Relaxed surfaces of TiS4Cs10Rb2Pb5Sn3 (P-1)

Miller indices refer to the conventional cell with roughly a = 8.3 Å, b = 8.3 Å, c = 41.3 Å, alpha = 110.6°, beta = 110.6°, gamma = 55.5°. A slab's termination, or an adsorbate's site, needn't be the most stable one. Unless it was free, the lattice is the bulk crystal's, which may come from another functional.

A (110) slab (40 Cs, 20 Pb, 8 Rb, 16 S, 12 Sn and 4 Ti atoms), relaxed in r2SCAN+rVV10 with the first 48 atoms held:
100
Lattice="7.7232 0 0 0.075 41.1149 0 0 0 27.3535" pbc="T T F"
Pb 6.402 1.802 11.123
Pb 1.389 22.351 11.163
Pb 6.446 15.327 11.4
Sn 3.455 20.236 11.351
Pb 1.358 35.87 11.446
Pb 4.358 40.765 11.365
S 1.152 8.72 11.494
S 6.637 29.258 11.525
S 3.885 6.176 11.701
Sn 4.443 13.182 11.718
S 3.912 26.704 11.731
Sn 3.351 33.719 11.759
Cs 2.51 3.053 11.905
Rb 7.23 5.587 11.95
Cs 5.277 23.572 11.95
Rb 0.56 26.12 11.987
Cs 5.246 9.406 12.289
Cs 2.498 16.468 12.262
Cs 7.154 19.135 12.329
Cs 2.553 29.941 12.322
Cs 5.323 36.986 12.313
Cs 0.674 39.682 12.306
Cs 0.793 12.108 12.423
Cs 7.004 32.648 12.454
Cs 4.655 5.477 14.899
Cs 3.142 26.017 14.931
Cs 6.336 1.139 15.04
Cs 1.383 8.184 15.032
Cs 4.504 18.99 15.024
Cs 3.336 39.557 15.048
Cs 1.438 21.657 15.092
Cs 6.412 28.719 15.064
Rb 3.376 12.004 15.367
Cs 6.381 14.553 15.404
Rb 4.428 32.538 15.404
Cs 1.425 35.072 15.449
Sn 0.585 4.406 15.595
S 0.023 11.421 15.622
Sn 7.215 24.943 15.636
S 7.773 31.949 15.653
S 5.021 8.867 15.828
Pb 2.578 2.255 15.908
S 2.783 29.404 15.86
Sn 0.48 17.889 16.002
Pb 5.212 22.798 15.954
Pb 7.376 38.475 15.988
Pb 2.546 15.774 16.19
Pb 5.256 36.323 16.231
Cs 0.754 2.49 7.993
Cs 7.041 23.029 8.024
Cs 0.779 15.909 8.21
Cs 7.078 36.471 8.234
Cs 5.147 18.575 8.439
Cs 2.703 39.174 8.362
Cs 4.901 5.122 8.472
Cs 2.886 25.657 8.504
Rb 7.103 8.842 8.701
Rb 0.692 29.378 8.734
Cs 2.619 11.5 8.817
Sn 4.418 1.391 8.888
S 3.839 8.401 8.869
Sn 3.382 21.93 8.93
S 3.954 28.929 8.902
Cs 5.182 32.021 8.863
S 1.154 5.824 9.166
Pb 1.324 19.826 9.228
S 6.647 26.361 9.197
Pb 6.541 40.397 9.183
Sn 4.349 14.878 9.285
Pb 3.498 35.466 9.267
Pb 6.434 12.791 9.461
Pb 1.363 33.336 9.505
Ti 2.492 7.294 10.303
Ti 5.303 27.825 10.334
Ti 6.356 10.3 17.019
Ti 1.443 30.831 17.051
Pb 2.572 4.789 17.849
Pb 5.224 25.334 17.892
Pb 0.437 2.659 18.086
Pb 2.611 18.298 18.126
Sn 7.31 23.247 18.068
S 5.011 11.763 18.157
S 2.781 32.301 18.188
Pb 5.192 38.843 18.17
Sn 0.553 16.194 18.423
Cs 6.477 6.104 18.491
S 7.705 9.195 18.452
Cs 1.316 26.625 18.537
S 0.097 29.724 18.484
Sn 7.241 36.734 18.466
Rb 3.244 8.747 18.62
Rb 4.555 29.283 18.653
Cs 1.049 12.468 18.849
Cs 6.511 19.55 18.914
Cs 6.757 33.003 18.882
Cs 1.307 40.066 18.991
Cs 4.58 1.654 19.12
Cs 3.156 22.215 19.144
Cs 4.617 15.096 19.33
Cs 3.181 35.634 19.361

A (001) slab (20 Cs, 10 Pb, 4 Rb, 8 S, 6 Sn and 2 Ti atoms), relaxed in r2SCAN+rVV10:
50
Lattice="7.7232 0 0 3.863 7.3452 0 0 0 52.7037" pbc="T T F"
Cs 7.033 6.565 8.439
Pb 7.337 0.04 9.508
Cs 9.379 3.414 9.524
Pb 5.185 2.146 10.039
Pb 9.144 6.744 11.657
Sn 7.213 1.613 12.144
Cs 5.268 5.513 12.465
Cs 3.144 1.778 13.469
Rb 8.273 4.426 14.745
S 3.894 4.427 15.395
Cs 6.422 0.556 15.849
S 6.634 6.895 16.17
Ti 5.277 5.233 16.989
S 6.631 3.566 17.797
Cs 2.544 2.562 18.105
S 3.911 6.051 18.589
Rb 8.278 6.037 19.217
Cs 6.992 1.342 20.522
Cs 5.269 4.962 21.537
Sn 3.34 1.534 21.782
Pb 9.115 3.752 22.332
Pb 1.337 0.966 23.872
Sn 3.456 3.046 24.337
Cs 9.161 7.048 24.557
Cs 7.156 3.496 25.753
Cs 4.502 5.896 26.951
Cs 2.498 2.344 28.146
Sn 8.203 6.346 28.367
Pb 6.458 1.08 28.832
Pb 10.267 5.64 30.372
Sn 4.456 0.513 30.922
Cs 6.389 4.429 31.166
Cs 0.804 0.704 32.182
Rb 3.38 3.355 33.486
S 7.747 3.34 34.114
Cs 9.114 6.829 34.599
S 5.027 5.826 34.907
Ti 6.381 4.158 35.715
S 5.025 2.497 36.534
Cs 1.374 1.49 36.855
S 7.764 4.964 37.309
Rb 3.386 4.965 37.959
Cs 4.652 0.269 39.235
Cs 6.391 3.879 40.239
Sn 0.582 0.433 40.56
Pb 2.515 2.648 41.047
Pb 6.474 7.246 42.664
Pb 8.181 2.006 43.195
Cs 10.003 5.977 43.18
Cs 4.625 2.827 44.265

A (11-1) slab (40 Cs, 20 Pb, 8 Rb, 16 S, 12 Sn and 4 Ti atoms), relaxed in r2SCAN+rVV10 with the first 58 atoms held:
100
Lattice="7.7232 0 0 -3.788 38.7106 0 0 0 33.4058" pbc="T T F"
S 2.783 29.162 12.683
Cs 1.386 11.867 12.827
Rb 4.428 32.328 12.777
Sn 0.583 15.685 12.918
S 0.05 31.704 12.92
Pb 2.586 17.853 12.976
Cs 1.425 34.816 13.26
Cs 4.656 14.505 13.426
Cs 7.124 0.592 13.643
Sn -0.405 22.696 13.78
Cs -1.363 18.828 14.023
Pb 5.252 24.812 13.961
Cs 2.476 3.249 14.103
Ti 1.425 30.354 14.098
Pb -2.467 35.912 14.247
Pb -0.347 38.073 14.382
Cs 3.294 21.442 14.552
Cs 0.794 7.546 14.716
Cs 1.417 25.878 14.947
Pb 6.441 4.198 15.151
Sn 4.448 6.37 15.215
Cs 5.246 10.189 15.316
S 0.052 29 15.275
Rb 4.423 28.381 15.425
S 2.777 31.551 15.515
S 1.161 10.723 16.218
Rb -0.484 13.893 16.308
Cs -1.307 32.086 16.417
S 3.886 13.274 16.458
Sn -0.51 35.904 16.518
Pb -2.503 38.077 16.582
Cs 2.521 16.397 16.786
Cs 3.144 34.729 17.017
Cs 0.644 20.832 17.181
Pb 4.286 4.201 17.351
Pb 6.405 6.363 17.486
Cs 5.25 0.316 17.63
Ti 2.513 11.921 17.635
Cs 5.301 23.447 17.71
Pb -1.314 17.463 17.772
Sn 4.343 19.578 17.953
Cs 0.602 2.972 18.09
Cs -0.718 27.769 18.307
Cs 2.513 7.459 18.473
S 3.888 10.571 18.813
Pb 1.352 24.422 18.757
Sn 3.355 26.589 18.815
Cs 2.552 30.407 18.906
Rb -0.49 9.947 18.956
S 1.155 13.112 19.05
S -1.077 30.944 19.809
Rb 0.568 34.11 19.903
Cs 5.249 13.65 19.952
Sn 4.446 17.467 20.044
S 3.913 33.486 20.046
Pb -1.274 19.635 20.102
Cs -2.435 36.598 20.386
Cs 0.796 16.287 20.552
Cs 1.384 8.21 8.456
S 0.03 11.286 9.148
Rb 3.284 11.989 9.216
S 4.897 8.799 9.352
Cs -1.159 14.422 9.785
Cs 4.651 18.982 9.933
Ti 6.404 10.071 10.493
Pb 2.594 15.681 10.629
Cs 1.289 21.578 10.625
Sn 0.495 17.753 10.798
Cs 3.17 26.058 11.001
Cs 6.067 5.78 11.301
Pb 5.186 22.67 11.611
S 0.087 8.689 11.653
Sn -0.48 24.796 11.692
S 5.203 11.43 11.905
Cs -1.034 28.577 11.929
Rb 3.419 8.555 12.207
Cs 3.099 2.163 20.816
Sn 3.452 24.491 20.914
Cs 2.652 20.688 21.125
Pb 1.368 26.581 21.104
Cs 6.042 4.967 21.168
Ti -2.422 32.138 21.23
Pb 7.027 1.148 21.421
Pb 1.273 37.546 21.492
Cs -0.696 23.299 21.813
Cs -2.545 27.743 21.965
Sn 0.508 8.109 22.119
Cs 4.47 9.388 22.093
Pb 2.307 5.771 22.233
S 3.947 30.798 22.439
Rb 0.689 30.341 22.544
S -1.088 33.382 22.612
Cs 2.874 33.972 23.399
Sn 3.384 37.745 23.605
Pb 5.01 1.051 23.777
Pb 0.097 5.979 24.36
Cs -0.761 36.397 24.467
Pb 2.117 8.116 24.607
Cs 1.094 2.266 24.655
Cs 4.346 5.018 25.495
